Relaxed crystal structures

Pb2SnO4 (P42/mbc), relaxed in HSE06:
{"group": "P4_2/mbc", "cell": {"a": 8.834, "c": 6.343}, "sites": [["Pb", "8h", 0.1441, 0.164, 0], ["Sn", "4d", 0, 0.5, 0.25], ["O", "8g", 0.3357, 0.8357, 0.25], ["O", "8h", 0.0968, 0.621, 0]]}

BiInO3 (Pna21), relaxed in HSE06:
{"group": "Pna2_1", "cell": {"a": 5.937, "b": 5.605, "c": 8.522}, "sites": [["Bi", "4a", 0.0654, 0.0068, 0], ["In", "4a", 0.0036, 0.5044, 0.2188], ["O", "4a", 0.0473, 0.6101, 0.4575], ["O", "4a", 0.1683, 0.1654, 0.2182], ["O", "4a", 0.2049, 0.1995, 0.6389]]}

MgB2O4 (C2/c), relaxed in HSE06:
{"group": "C2/c", "cell": {"a": 9.278, "b": 5.611, "c": 4.427, "beta": 107.8}, "sites": [["Mg", "4e", 0, 0.174, 0.25], ["B", "8f", 0.189, 0.3916, 0.8809], ["O", "8f", 0.1403, 0.4143, 0.5402], ["O", "8f", 0.1435, 0.1522, 0.9781]]}

MgB2O4 (Pbcn), relaxed in HSE06:
{"group": "Pbcn", "cell": {"a": 11.252, "b": 4.314, "c": 5.71}, "sites": [["Mg", "4c", 0, 0.3895, 0.25], ["B", "8d", 0.1922, 0.8185, 0.0821], ["O", "8d", 0.0841, 0.7042, 0.0478], ["O", "8d", 0.2059, 0.1388, 0.104]]}
